Relaxed structures: amorphous SiO2/HfO2 with an oxide layer of 75% Cs and 25% Dy

Each slab has the added oxide between SiO2 below and HfO2 above. Learned potentials melted, quenched and relaxed it. DFT then relaxed only its middle, for up to 12 steps.

A slab (Cs6Dy2Hf24O102Si24), relaxed in r2SCAN:
158
Lattice="10.5 0 0 0 10.5 0 0 0 30" pbc="T T F"
O 4.016 4.548 5.248
O 9.2 5.596 5.32
O 5.059 8.904 5.329
O 1.372 5.433 5.368
O 3.246 7.139 5.428
O 6.581 5.103 5.454
O 7.426 7.683 5.494
O 5.934 2.507 5.612
O 7.062 10.428 5.566
O 8.515 2.015 5.715
O 2.529 9.743 5.707
Si 2.9 5.617 5.836
O 0.161 3.307 5.888
Si 5.436 4.038 5.92
Si 7.759 6.128 5.903
O 0.315 0.647 6.018
Si 0.003 4.905 6.041
Si 3.629 8.592 6
Si 6.535 8.962 5.995
Si 7.073 1.446 6.146
Si 9.963 1.967 6.418
Si 1.467 10.311 6.791
O 5.168 4.098 7.535
O 2.956 5.472 7.461
O 7.894 6.068 7.514
O 0.84 8.974 7.51
O 10.377 5.223 7.64
O 3.792 8.636 7.636
O 6.391 8.9 7.634
O 7.075 1.338 7.764
O 2.117 0.875 7.865
O 9.82 1.981 8.038
O 5.305 6.587 7.995
O 4.625 1.343 8.344
Si 4.356 5.309 8.259
Si 5.158 8.145 8.377
Si 9.157 5.873 8.493
Si 3.145 1.374 8.958
O 9.827 7.338 9.002
Si 0.189 8.708 8.964
Si 6.059 1.442 9.072
O 9.679 9.986 9.24
Si 9.821 1.099 9.405
O 2.589 2.839 9.477
O 4.257 4.905 9.823
O 8.675 5.105 9.799
O 6.088 2.857 9.89
O 5.461 8.262 9.93
O 1.446 8.71 10.026
O 5.998 0.253 10.164
O 3.081 0.413 10.24
O 0.727 1.27 10.218
O 8.755 1.728 10.457
Si 1.448 2.679 10.626
Si 5.36 4.057 10.7
O 0.141 3.61 10.857
Si 2.418 9.641 11.025
O 6.429 5.177 11.136
Si 5.409 9.464 11.061
Si 8.059 5.24 11.321
O 3.84 9.04 11.52
Si 9.441 2.697 11.637
O 4.664 3.455 12.046
O 2.157 2.759 12.078
O 8.35 3.793 12.077
Cs 1.005 6.472 12.233
O 8.556 6.458 12.161
O 1.523 9.871 12.31
O 6.252 9.449 12.377
Cs 8.996 9.3 12.454
O 10.003 1.828 12.838
Si 3.348 3.41 13.027
Cs 5.76 6.912 13.444
O 3.102 4.877 13.645
Dy 1.287 0.868 13.801
Cs 6.581 1.634 14.043
O 3.364 2.204 14.106
O 0.111 9.914 15.279
O 2.006 7.351 15.624
Hf 3.055 5.63 15.683
O 2.645 10.495 15.678
O 0.761 1.878 15.756
O 4.99 5.731 15.976
O 8.688 1.149 16.084
Hf 2.948 1.969 16.165
O 2.413 3.912 16.169
Si 10.181 0.715 16.262
Cs 9.28 4.12 16.336
O 4.847 1.602 16.643
Hf 1.612 9.045 16.637
Cs 6.854 9.704 16.986
O 0.345 0.18 17.701
O 3.172 5.954 17.871
Hf 5.138 5.734 17.999
O 0.378 7.992 18.064
O 2.824 2.045 18.241
O 5.623 3.849 18.217
O 6.514 7.148 18.266
O 2.923 8.741 18.288
Hf 4.878 1.945 18.59
O 10.095 2.812 18.673
O 6.869 1.83 18.867
Hf 1.709 6.86 18.946
Hf 1.131 1.644 19.156
O 0.549 5.417 19.393
O 4.97 0.135 19.664
O 8.372 10.252 19.796
O 8.193 5.157 19.953
Dy 10.175 9.143 20.031
Hf 6.697 3.809 20.108
O 5.523 5.485 20.106
Hf 9.984 4.031 20.224
Hf 6.808 7.035 20.214
Hf 3.398 9.365 20.188
O 1.632 10.486 20.162
Hf 6.937 0.733 20.502
O 1.747 7.888 20.636
O 5.211 2.532 20.713
O 1.19 2.815 20.718
O 5.021 8.082 20.684
O 8.282 2.56 20.8
O 8.56 7.794 20.761
O 3.245 4.045 22.357
O 6.747 4.047 22.356
O 10.245 4.045 22.355
O 3.244 9.298 22.369
O 6.746 9.296 22.366
O 10.243 9.297 22.371
O 3.245 1.517 22.556
O 6.742 1.518 22.557
O 10.243 1.518 22.557
O 3.245 6.771 22.561
O 6.743 6.77 22.56
O 10.245 6.77 22.561
Hf 1.494 2.632 22.838
Hf 4.994 2.631 22.84
Hf 8.493 2.632 22.838
Hf 1.494 7.885 22.853
Hf 4.995 7.883 22.851
Hf 8.494 7.884 22.852
Hf 6.743 0.046 23.95
Hf 3.244 5.293 23.943
Hf 6.743 5.293 23.943
Hf 10.243 5.292 23.943
Hf 3.244 0.048 23.951
Hf 10.242 0.05 23.952
O 1.494 3.997 24.313
O 4.995 3.997 24.313
O 8.496 3.998 24.313
O 4.998 9.249 24.325
O 1.495 9.252 24.328
O 8.492 9.251 24.327
O 1.494 1.193 24.368
O 4.992 1.191 24.371
O 8.492 1.193 24.369
O 1.494 6.437 24.372
O 4.992 6.437 24.373
O 8.492 6.438 24.372

A slab (Cs6Dy2Hf24O102Si24), relaxed in r2SCAN:
158
Lattice="10.5 0 0 0 10.5 0 0 0 30" pbc="T T F"
O 6.726 3.791 5.046
O 4.233 2.712 5.116
O 1.91 1.123 5.506
O 9.252 4.657 5.543
Si 5.255 3.833 5.732
O 4.84 5.424 5.71
O 0.233 6.815 5.86
O 0.331 9.541 5.881
Si 3.357 1.663 6.033
Si 7.985 3.82 6.074
O 4.16 0.255 6.26
O 8.543 8.26 6.335
O 8.288 2.269 6.393
Si 10.364 5.351 6.498
Si 10.164 8.204 6.495
Si 1.011 0.326 6.607
O 1.026 4.237 6.641
O 6.202 9.382 6.734
O 4.175 7.852 6.866
Si 4.406 6.244 7.076
Si 4.647 9.438 7.114
O 10.489 1.35 7.313
O 2.946 2.609 7.314
O 5.408 3.419 7.328
Si 7.622 9.087 7.388
O 7.623 4.59 7.465
O 3.037 5.492 7.467
Si 8.918 1.454 7.631
Si 2.288 4.052 7.642
O 8.337 10.475 7.725
O 1.908 10.267 7.832
O 9.9 5.67 8.03
O 10.433 8.205 8.109
Si 6.268 4.406 8.318
O 5.475 5.844 8.285
O 4.267 9.809 8.655
O 7.386 8.302 8.773
O 8.599 2.178 9.029
Si 10.288 6.881 9.036
O 1.635 3.848 9.134
Si 2.744 10.008 9.175
O 6.821 3.906 9.789
O 0.9 6.155 9.966
O 2.358 8.659 10.024
O 2.545 0.748 10.197
Si 8.293 3.211 10.181
O 9.531 4.248 10.249
Si 0.663 4.554 10.238
O 9.256 7.411 10.208
Si 8.025 8.482 10.273
O 8.511 9.996 10.683
O 0.137 0.969 11.325
O 6.949 7.965 11.354
O 8.243 2.187 11.46
Si 1.72 0.799 11.61
Si 2.841 8.571 11.587
Si 9.049 0.696 11.725
O 1.062 4.106 11.707
O 4.429 8.914 11.667
O 2.021 9.821 12.314
O 2.591 7.165 12.358
Si 5.684 8.089 12.395
O 2.369 1.986 12.507
O 5.113 6.542 12.532
O 3.344 4.529 12.747
Si 1.994 3.572 12.933
Cs 5.75 1.419 13.134
Si 3.656 6.088 13.084
O 8.835 0.353 13.233
O 6.078 8.816 13.728
Cs 8.827 8.155 14.079
O 1.274 3.63 14.319
Cs 8.916 3.19 14.548
O 3.527 6.315 14.655
Cs 3.542 9.656 14.991
O 5.782 6.637 16.032
O 5.616 0.839 16.241
Si 4.189 6.314 16.193
O 6.552 3.952 16.404
Cs 0.941 5.906 16.353
Cs 1.378 1.674 16.607
O 3.48 7.629 16.843
O 3.799 4.938 16.95
O 8.854 4.813 17.188
Dy 6.738 9.582 17.172
Hf 6.376 2.292 17.334
O 8.003 1.003 17.387
Hf 7.004 5.761 17.381
O 7.995 7.585 17.434
O 2.21 3.115 18.659
O 5.271 9.501 18.733
O 5.041 2.722 18.785
O 5.317 6.191 18.774
O 10.215 2.49 18.925
Hf 3.612 4.384 19.02
O 2.516 6.075 19.024
O 10.281 6.223 19.041
Dy 3.739 7.899 19.002
O 10.234 9.622 18.974
Hf 9.23 4.317 19.067
O 7.782 9.632 19.095
O 7.635 2.878 19.24
Hf 8.851 0.933 19.335
Hf 8.972 7.901 19.347
O 7.703 5.607 19.454
O 2.085 0.824 20.271
Hf 1.225 2.638 20.419
O 2.101 8.124 20.419
Hf 1.171 6.164 20.534
Hf 6.242 9.65 20.53
Hf 6.019 2.442 20.573
Hf 6.179 6.259 20.611
Hf 0.969 9.759 20.599
O 7.389 0.896 20.732
O 7.441 7.864 20.702
O 2.342 4.355 20.825
O 5.16 4.387 20.902
O 10.218 4.372 20.921
O 4.933 0.83 21.031
O 10.095 0.896 21.031
O 4.919 7.874 20.981
O 10.143 7.87 21.047
O 0.842 2.636 22.669
O 6.092 2.639 22.669
O 0.84 6.126 22.671
O 6.091 6.129 22.671
O 0.838 9.627 22.667
O 6.088 9.632 22.665
O 3.564 2.629 22.869
O 8.813 2.63 22.863
O 3.562 6.127 22.87
O 8.812 6.129 22.866
O 3.559 9.625 22.863
O 8.811 9.63 22.857
Hf 9.925 0.88 23.149
Hf 9.925 7.879 23.15
Hf 4.673 0.877 23.151
Hf 4.679 4.379 23.157
Hf 9.928 4.38 23.153
Hf 4.674 7.877 23.153
Hf 7.339 9.629 24.249
Hf 2.09 2.626 24.256
Hf 7.34 2.628 24.253
Hf 2.088 6.124 24.258
Hf 7.34 6.129 24.256
Hf 2.087 9.623 24.254
O 0.791 0.88 24.623
O 6.043 0.882 24.622
O 0.795 4.379 24.631
O 6.046 4.382 24.632
O 0.791 7.876 24.626
O 6.043 7.883 24.624
O 3.232 0.871 24.676
O 8.484 0.877 24.674
O 3.238 4.375 24.683
O 8.487 4.377 24.676
O 3.233 7.876 24.681
O 8.484 7.882 24.675

A slab (Cs6Dy2Hf24O102Si24), relaxed in r2SCAN:
158
Lattice="10.5 0 0 0 10.5 0 0 0 31" pbc="T T F"
O 2.177 1.953 5.347
O 4.917 3.121 5.609
O 10.025 1.533 5.765
O 7.594 2.522 5.861
O 1.139 9.95 5.867
O 7.888 10.375 5.994
Si 1.027 1.058 6.125
Si 3.613 2.255 6.12
O 4.228 0.771 6.294
Si 8.544 1.323 6.41
Si 6.32 3.353 6.446
O 7.317 7.693 6.391
O 6.665 4.953 6.453
O 0.892 7.412 6.606
O 9.104 5.886 6.726
O 3.289 8.769 6.745
O 0.946 4.78 6.948
Si 1.653 8.799 6.914
Si 7.544 6.204 7.034
Si 7.343 9.203 6.994
Si 0.102 6.146 7.255
Si 4.272 9.977 7.263
O 3.107 3.1 7.42
O 5.803 9.532 7.386
O 1.308 1.248 7.731
O 6.145 2.661 7.924
Si 2.081 4.221 7.955
O 8.712 1.345 8.054
O 3.034 5.487 8.311
O 8.376 9.32 8.274
O 1.35 9.315 8.456
O 3.615 0.023 8.648
O 7.179 6.339 8.612
Si 2.012 0.276 8.842
O 10.498 6.438 8.835
Si 8.544 0.18 9.178
O 1.452 3.723 9.334
Si 5.779 3.064 9.498
O 4.29 3.604 9.574
Si 3.738 5.124 9.742
O 4.899 6.227 9.861
Si 6.48 5.896 9.957
O 6.659 4.292 10.071
O 9.768 0.553 10.157
O 7.294 10.485 10.202
O 1.939 0.767 10.358
Si 10.13 6.23 10.389
O 5.888 1.951 10.68
O 8.714 5.446 10.686
O 10.367 3.157 11.044
Si 1.403 4.02 10.96
O 2.856 5.068 11.047
O 6.81 6.955 11.168
O 9.577 7.576 11.249
Si 9.829 1.699 11.348
Cs 4.252 8.9 11.259
Si 6.959 0.991 11.433
O 0.64 5.471 11.351
Si 8.29 6.647 11.729
Si 1.968 1.28 11.947
O 8.291 1.776 11.911
O 2.173 2.914 11.958
O 0.373 1.067 12.428
O 6.334 0.244 12.711
O 2.948 0.49 12.857
O 8.187 6.256 13.271
O 6.524 8.293 13.707
Cs 4.854 2.916 14.059
Cs 0.651 9.272 14.091
Si 6.304 9.882 14.146
Si 7.449 7.131 14.451
Cs 0.89 3.989 14.937
O 4.926 10.102 14.865
Cs 3.667 7.309 15.117
O 8.7 7.896 15.149
O 7.604 10.266 15.052
O 6.599 6.244 15.442
Si 8.261 9.169 16.14
Dy 3.73 0.53 16.538
O 2.247 2.096 16.488
O 2.29 9.351 16.631
O 9.596 9.795 16.681
O 5.388 2.12 16.885
Cs 8.651 2.238 16.879
O 7.117 8.566 17.095
O 4.608 6.001 17.337
Hf 6.474 6.67 17.546
O 0.777 4.188 17.988
Dy 0.731 9.277 18.037
O 7.764 5.368 18.186
Hf 1.842 2.507 18.392
O 0.518 0.955 18.606
O 3.664 1.127 18.663
Hf 5.173 2.644 18.767
O 3.377 3.809 18.836
O 9.859 7.405 19.082
O 7.228 2.366 19.248
Hf 4.006 5.697 19.242
Hf 0.269 5.648 19.322
O 2.141 6.72 19.285
O 5.587 7.219 19.33
O 5.606 4.49 19.654
O 2.028 9.648 19.912
O 9.084 9.888 19.886
Hf 7.618 4.419 19.992
O 5.644 9.963 20.058
O 9.552 4.386 20.158
Hf 7.433 0.538 20.493
Hf 3.786 0.304 20.557
Hf 0.285 0.456 20.611
O 2.008 1.86 20.616
O 5.277 1.862 20.712
O 9.169 1.714 20.886
Hf 9.158 7.986 21.024
Hf 2.109 7.86 21.1
Hf 5.659 8.08 21.13
O 7.527 6.208 21.212
O 0.475 6.334 21.286
O 3.851 6.341 21.258
O 3.835 8.935 21.511
O 7.44 8.948 21.492
O 0.331 8.975 21.549
O 7.367 3.671 22.068
O 3.867 3.696 22.237
O 0.414 3.689 22.299
O 7.229 1.125 22.425
O 3.766 1.113 22.463
O 0.444 1.192 22.521
Hf 2.139 2.69 22.649
Hf 5.569 2.684 22.631
Hf 9.209 2.711 22.666
O 5.62 7.136 23.05
O 2.118 7.137 23.055
O 9.132 7.133 23.054
Hf 0.39 5.6 23.254
Hf 3.89 5.603 23.252
Hf 7.394 5.601 23.252
O 5.64 4.617 23.749
O 2.123 9.708 23.732
O 5.628 9.709 23.72
O 9.123 9.704 23.735
O 2.139 4.614 23.751
O 9.138 4.61 23.759
Hf 0.369 0.306 24.279
Hf 3.87 0.309 24.269
Hf 7.371 0.308 24.281
O 2.128 1.644 24.434
O 5.627 1.644 24.436
O 9.13 1.64 24.452
Hf 2.126 8.04 24.861
Hf 5.626 8.045 24.855
Hf 9.129 8.036 24.862
O 0.38 6.785 24.999
O 3.879 6.789 24.993
O 7.38 6.791 24.99
O 0.375 9.226 25.581
O 3.881 9.231 25.572
O 7.369 9.229 25.581

A slab (Cs6Dy2Hf24O102Si24), relaxed in r2SCAN:
158
Lattice="10.5 0 0 0 10.5 0 0 0 30" pbc="T T F"
O 7.251 0.693 5.238
O 4.544 0.043 5.322
O 0.292 7.362 5.269
O 1.915 9.595 5.393
O 9.718 9.804 5.354
O 3.735 7.748 5.463
O 5.562 2.706 5.712
O 0.119 4.393 5.686
Si 0.486 8.895 5.838
Si 3.477 9.357 5.844
Si 5.759 1.071 5.875
Si 8.717 0.44 5.97
O 9.642 1.796 5.968
O 4.323 5.068 5.968
Si 0.344 5.976 6.165
Si 3.5 6.407 6.425
Si 5.507 4.121 6.583
O 1.92 6.02 6.643
Si 10.071 3.192 6.681
O 6.832 5.11 6.715
O 9.479 6.137 7.095
O 8.721 3.647 7.445
O 8.28 10.356 7.441
O 5.866 0.78 7.471
O 0.529 8.757 7.472
O 3.595 9.379 7.472
Si 8.234 5.179 7.582
O 0.654 3.058 7.897
O 4.152 6.838 7.852
O 6.113 8.684 7.858
O 5.189 3.599 8.091
Si 6.819 10.139 8.124
Si 4.563 8.34 8.276
O 0.574 0.648 8.468
O 2.953 2.131 8.527
Si 1.376 2.007 8.832
Si 0.458 9.596 8.844
Si 4.293 2.807 9.219
O 8.048 5.495 9.159
O 9.635 9.107 9.623
O 6.931 10.283 9.746
O 4.272 8.452 9.823
O 1.653 9.346 9.934
Cs 1.999 5.849 10.125
O 4.904 1.785 10.284
O 1.007 2.504 10.301
O 4.03 3.958 10.355
Si 8.583 5.501 10.703
O 9.547 6.807 10.922
O 9.732 4.374 11.041
Si 9.449 8.405 11.067
Si 6.897 9.952 11.35
Si 10.407 2.921 11.421
Si 4.425 8.292 11.419
O 9.147 1.935 11.455
Si 4.869 3.055 11.6
O 7.986 8.747 11.608
Si 1.67 9.489 11.573
O 6.538 2.835 11.703
O 7.319 5.569 11.669
O 4.918 6.82 11.745
O 5.456 9.426 11.881
O 2.919 8.537 12.042
O 0.209 8.865 12.025
O 1.808 0.46 12.171
O 7.309 0.534 12.445
Si 7.779 2.111 12.427
O 3.656 2.337 12.532
O 5.009 4.438 12.592
Si 5.927 5.771 12.591
O 0.937 2.939 12.692
Si 2.195 1.845 13.023
O 8.243 2.675 13.813
O 6.269 6.325 14.013
Cs 2.851 5.282 14.365
O 2.116 1.587 14.589
Cs 8.872 5.366 14.645
Cs 9.585 0.034 14.82
Cs 5.283 8.644 15.459
Cs 6.382 2.37 15.996
O 3.755 3.74 16.508
Dy 2.61 2.001 16.668
O 7.394 10.228 16.691
O 0.382 5.816 16.851
O 3.152 6.872 16.918
O 0.551 9.283 17.076
O 4.046 0.521 17.153
Hf 1.41 7.51 17.39
Dy 3.996 5.08 18.176
O 1.443 1.246 18.409
O 6.045 6.202 18.537
Hf 7.398 9.997 18.528
O 9.038 3.592 18.624
O 1.969 3.805 18.595
Hf 0.207 4.849 18.585
O 5.611 8.816 18.639
O 9.07 8.779 18.74
O 5.735 3.669 18.798
O 2.306 9.021 18.866
Hf 4.14 10.203 18.902
O 8.954 0.81 19.048
Hf 0.266 10.169 18.958
O 9.133 6.043 19.18
O 1.22 6.551 19.206
Hf 7.373 4.92 19.308
O 6.015 0.804 19.364
O 3.64 1.232 20.112
O 3.851 6.463 20.085
Hf 1.993 2.421 20.172
Hf 5.629 7.467 20.2
Hf 9.271 2.343 20.297
Hf 5.372 2.452 20.311
Hf 2.357 7.723 20.409
Hf 8.944 7.652 20.355
O 0.406 1.14 20.645
O 0.285 3.757 20.667
O 0.314 8.747 20.712
O 7.324 8.855 20.73
O 7.382 3.365 20.77
O 3.748 3.629 20.783
O 7.238 6.258 20.788
O 3.997 8.941 20.809
O 2.09 2.458 22.435
O 5.59 2.456 22.433
O 9.087 2.459 22.436
O 2.091 7.709 22.432
O 5.588 7.705 22.434
O 9.087 7.708 22.431
O 2.088 4.984 22.626
O 5.589 4.981 22.628
O 9.088 4.983 22.627
O 2.09 10.235 22.628
O 5.589 10.232 22.628
O 9.088 10.235 22.627
Hf 0.338 3.869 22.919
Hf 3.837 3.868 22.916
Hf 7.338 3.868 22.919
Hf 0.339 9.121 22.915
Hf 3.838 9.118 22.919
Hf 7.338 9.118 22.918
Hf 2.09 1.204 24.019
Hf 5.59 1.203 24.017
Hf 9.089 1.204 24.018
Hf 2.09 6.454 24.015
Hf 5.589 6.452 24.017
Hf 9.089 6.454 24.015
O 0.339 0.056 24.443
O 3.839 0.054 24.445
O 7.339 0.054 24.444
O 0.339 2.497 24.392
O 3.84 2.495 24.39
O 7.336 2.494 24.391
O 0.339 5.307 24.443
O 3.838 5.303 24.441
O 7.339 5.304 24.444
O 0.338 7.747 24.384
O 3.838 7.744 24.391
O 7.339 7.745 24.39

A slab (Cs6Dy2Hf24O102Si24), relaxed in r2SCAN:
158
Lattice="10.5 0 0 0 10.5 0 0 0 30" pbc="T T F"
O 6.674 5.241 5.224
O 9.338 4.465 5.364
O 5.724 2.921 5.468
O 8.583 6.984 5.453
O 5.652 0.36 5.597
O 0.932 2.723 5.74
O 3.814 4.537 5.679
O 0.122 8.522 5.695
O 7.84 9.416 5.692
O 5.369 8.294 5.844
O 1.144 0.239 5.938
Si 5.435 4.437 5.923
Si 8.158 5.497 5.853
O 3.397 1.702 6.031
O 3.029 6.829 6.06
Si 9.041 8.372 6.109
Si 5.002 1.686 6.214
Si 0.051 3.935 6.318
Si 6.322 9.556 6.258
Si 1.845 1.586 6.441
O 1.177 5.092 6.54
Si 1.333 9.261 6.542
Si 2.759 5.348 6.641
O 2.973 9.179 6.585
Si 4.019 7.942 6.676
O 5.596 4.886 7.485
O 8.157 5.403 7.481
O 9.838 3.473 7.713
O 8.956 8.503 7.731
O 5.412 1.902 7.759
O 6.14 9.698 7.876
O 1.737 1.59 8.06
O 4.577 7.365 8.112
O 0.969 8.95 8.099
O 3.217 5.222 8.224
Si 8.679 4.283 8.531
Si 4.744 5.787 8.538
Si 9.995 9.21 8.744
O 9.903 0.354 8.793
O 7.448 3.324 8.989
Si 6.277 2.195 9.104
Si 0.729 1.203 9.271
Si 6.162 9.864 9.482
O 6.968 0.832 9.66
O 9.267 4.907 9.879
O 7.185 8.634 9.922
O 5.25 5.695 10.021
O 5.232 2.776 10.196
O 4.777 9.908 10.166
O 9.743 8.795 10.297
O 1.642 0.425 10.444
O 0.429 2.413 10.371
Cs 2.845 8.278 10.743
Si 8.321 8.292 10.995
Si 1.56 1.772 11.429
Si 8.83 5.205 11.443
O 2.908 2.646 11.452
Si 5.785 5.447 11.537
O 8.703 6.822 11.452
Si 4.503 2.814 11.626
O 7.229 4.753 11.578
O 4.755 4.348 12.195
O 5.699 6.939 12.178
Cs 8.362 1.757 12.328
O 7.706 8.919 12.393
O 5.111 1.652 12.582
O 9.692 4.57 12.576
O 1.083 1.466 12.933
Si 6.322 8.222 13.049
O 5.178 9.392 12.986
Si 4.833 0.391 13.606
Cs 2.466 5.983 13.81
O 3.217 0.418 14.005
Si 1.985 1.514 14.377
O 6.75 7.53 14.43
O 2.531 3.036 14.533
O 5.699 0.495 14.929
O 4.108 7.879 15.498
O 1.006 1.066 15.569
Cs 9.615 4.42 15.621
Cs 10.074 8.887 15.63
O 4.664 4.994 15.657
Hf 5.663 6.81 15.97
Hf 3.415 3.637 16.311
Dy 4.381 9.822 16.359
O 3.572 1.652 16.651
O 1.841 4.798 16.855
O 6.963 5.617 17.006
O 2.162 9.327 17.046
O 6.278 8.53 17.118
Cs 7.238 1.585 17.22
Dy 1.814 0.911 17.713
O 9.088 9.941 18.271
O 3.501 3.677 18.441
O 8.622 3.687 18.495
O 3.722 6.795 18.527
O 8.928 6.842 18.53
O 4.002 10.136 18.535
Hf 7.595 8.586 18.658
Hf 2.231 5.299 18.766
Hf 7.488 5.307 18.84
Hf 2.556 8.612 18.864
O 0.294 1.813 19.091
O 1.203 7.124 19.157
O 5.765 1.857 19.607
O 1.277 9.936 19.599
O 6.619 7.111 19.665
O 0.635 4.768 19.841
O 6.662 9.812 19.808
O 5.824 4.782 19.865
Hf 9.767 3.239 20.034
Hf 9.906 10.474 20.022
Hf 4.517 3.234 20.143
Hf 4.943 0.117 20.206
Hf 4.814 6.653 20.238
Hf 10.033 6.705 20.186
O 3.377 5.139 20.646
O 3.786 8.518 20.621
O 9.109 8.555 20.589
O 3.448 1.576 20.713
O 8.793 1.56 20.709
O 8.722 5.159 20.677
O 4.725 3.325 22.307
O 9.976 3.339 22.314
O 4.732 6.82 22.315
O 9.984 6.844 22.324
O 4.731 10.322 22.312
O 9.982 10.33 22.317
O 2.195 3.328 22.5
O 7.448 3.334 22.507
O 2.202 6.831 22.512
O 7.454 6.833 22.519
O 2.201 10.328 22.509
O 7.451 10.329 22.513
Hf 3.312 1.579 22.789
Hf 8.561 1.583 22.794
Hf 3.315 5.077 22.79
Hf 8.566 5.083 22.803
Hf 3.317 8.579 22.796
Hf 8.57 8.583 22.808
Hf 0.728 3.332 23.897
Hf 5.973 3.327 23.895
Hf 0.733 6.833 23.907
Hf 5.979 6.826 23.904
Hf 0.728 10.332 23.902
Hf 5.977 10.327 23.9
O 1.871 1.583 24.319
O 4.676 1.578 24.266
O 7.118 1.58 24.319
O 9.927 1.591 24.268
O 1.877 5.078 24.318
O 4.68 5.071 24.269
O 7.123 5.076 24.328
O 9.935 5.087 24.277
O 1.877 8.584 24.324
O 4.682 8.575 24.273
O 7.123 8.58 24.33
O 9.933 8.591 24.288

A slab (Cs6Dy2Hf24O102Si24), relaxed in r2SCAN:
158
Lattice="10.5 0 0 0 10.5 0 0 0 30" pbc="T T F"
O 9.456 5.36 5.175
O 6.75 5.894 5.197
O 4.896 7.964 5.171
O 4.37 0.25 5.472
O 0.571 7.324 5.472
O 1.628 4.806 5.558
O 4.18 5.397 5.629
O 2.514 9.02 5.573
Si 5.356 6.507 5.79
O 6.089 2.103 5.938
O 3.513 2.834 5.916
Si 0.357 5.767 5.911
Si 4.083 9.208 5.896
O 0.042 10.028 5.926
Si 8.049 5.33 6.002
Si 1.043 8.726 6.132
Si 3.06 4.377 6.23
Si 4.574 1.642 6.29
O 7.927 3.803 6.51
O 8.487 1.21 6.707
Si 7.349 2.369 6.919
Si 9.803 0.37 7.13
O 8.207 6.273 7.322
O 5.62 6.753 7.373
O 0.142 5.611 7.531
O 4.476 9.098 7.476
O 1.114 8.47 7.724
O 0.369 1.413 7.834
O 4.504 1.344 7.894
O 2.906 4.525 7.853
Si 4.758 7.742 8.31
O 9.441 9.755 8.258
Si 9.351 6.058 8.436
O 6.78 2.412 8.455
O 3.315 7.041 8.477
Si 0.017 8.71 8.882
Si 5.451 1.685 9.127
Si 2.921 5.585 9.073
O 9.583 7.433 9.243
Si 0.857 1.661 9.372
O 2.333 0.977 9.593
O 9.326 4.937 9.59
O 5.427 8.178 9.73
O 0.78 3.213 9.761
O 5.739 0.309 9.914
O 1.519 5.644 9.88
O 4.654 2.674 10.115
O 4.113 5.211 10.158
O 0.946 8.941 10.193
Si 0.291 4.625 10.378
O 0.176 0.737 10.495
Si 4.984 9.531 10.593
O 3.383 9.528 10.68
Si 1.818 10.29 10.653
Si 4.454 3.92 11.089
O 0.023 4.801 11.911
Cs 7.82 6.172 11.931
O 5.809 3.968 11.996
O 5.628 9.426 12.092
O 3.26 3.887 12.195
O 1.748 10.458 12.303
Cs 2.031 6.97 12.503
Cs 9.829 2.087 12.876
O 5.771 1.438 13.001
Si 6.054 3.018 13.366
Si 5.52 10.366 13.452
Si 2.445 0.416 13.665
O 2.592 2.015 13.787
Si 3.225 3.505 13.794
O 3.895 10.228 13.886
O 7.44 3.393 13.969
O 4.782 3.461 14.362
O 6.41 9.814 14.631
O 2.45 4.561 14.7
O 1.331 10.47 14.805
O 0.896 2.349 16.022
Cs 8.771 8.68 15.997
Si 1.244 0.799 16.241
Cs 4.341 8.529 16.324
Cs 8.665 3.409 16.397
Dy 1.798 4.163 16.737
O 2.733 0.501 16.848
O 0.088 0.193 17.221
O 0.162 5.593 17.245
O 6.69 5.641 17.44
O 3.626 2.969 17.452
Hf 5.098 4.362 17.489
O 3.56 5.693 17.514
Hf 3.311 1.248 18.576
O 5.92 2.887 18.668
O 1.464 2.087 18.928
O 8.645 9.925 19.03
O 5 10.447 19.035
O 8.932 2.006 19.056
O 1.709 4.58 19.149
Hf 10.445 5.743 19.143
Hf 10.469 0.642 19.222
Dy 7.015 1.002 19.23
O 8.718 4.596 19.176
O 1.89 10.152 19.227
O 5.131 5.148 19.416
Hf 7.184 5.946 19.363
Hf 3.175 5.975 19.504
O 8.976 7.118 19.568
O 1.368 7.104 19.786
O 3.75 7.805 20.089
O 6.62 7.768 20.11
O 3.624 2.357 20.42
Hf 8.509 8.777 20.588
Hf 1.901 8.859 20.648
Hf 5.153 9.151 20.608
Hf 1.695 3.22 20.681
Hf 8.846 3.243 20.708
Hf 5.332 3.478 20.677
O 0.03 2.037 21.003
O 6.98 2.299 20.959
O 10.435 9.672 20.964
O 10.496 4.662 21.101
O 6.999 4.872 21.137
O 6.963 10.094 21.127
O 3.377 4.819 21.181
O 3.465 10.047 21.278
O 1.72 3.593 22.801
O 5.227 3.594 22.803
O 8.721 3.59 22.804
O 1.72 8.843 22.8
O 5.23 8.843 22.802
O 8.721 8.841 22.805
O 1.719 0.866 22.993
O 5.222 0.868 22.995
O 8.719 0.866 23.001
O 1.722 6.117 22.993
O 5.224 6.118 22.996
O 8.722 6.117 22.998
Hf 3.472 5.004 23.284
Hf 6.973 5.001 23.288
Hf 10.471 5.002 23.286
Hf 3.472 10.254 23.284
Hf 6.971 10.25 23.29
Hf 10.469 10.251 23.287
Hf 1.721 2.337 24.382
Hf 5.222 2.337 24.385
Hf 8.72 2.337 24.388
Hf 1.723 7.587 24.383
Hf 5.225 7.587 24.385
Hf 8.723 7.586 24.387
O 3.469 1.19 24.808
O 6.968 1.187 24.815
O 10.472 1.189 24.812
O 3.47 3.63 24.754
O 6.971 3.627 24.762
O 10.47 3.629 24.759
O 3.472 6.44 24.81
O 6.973 6.436 24.814
O 10.475 6.439 24.811
O 3.473 8.88 24.753
O 6.972 8.877 24.763
O 10.472 8.879 24.76
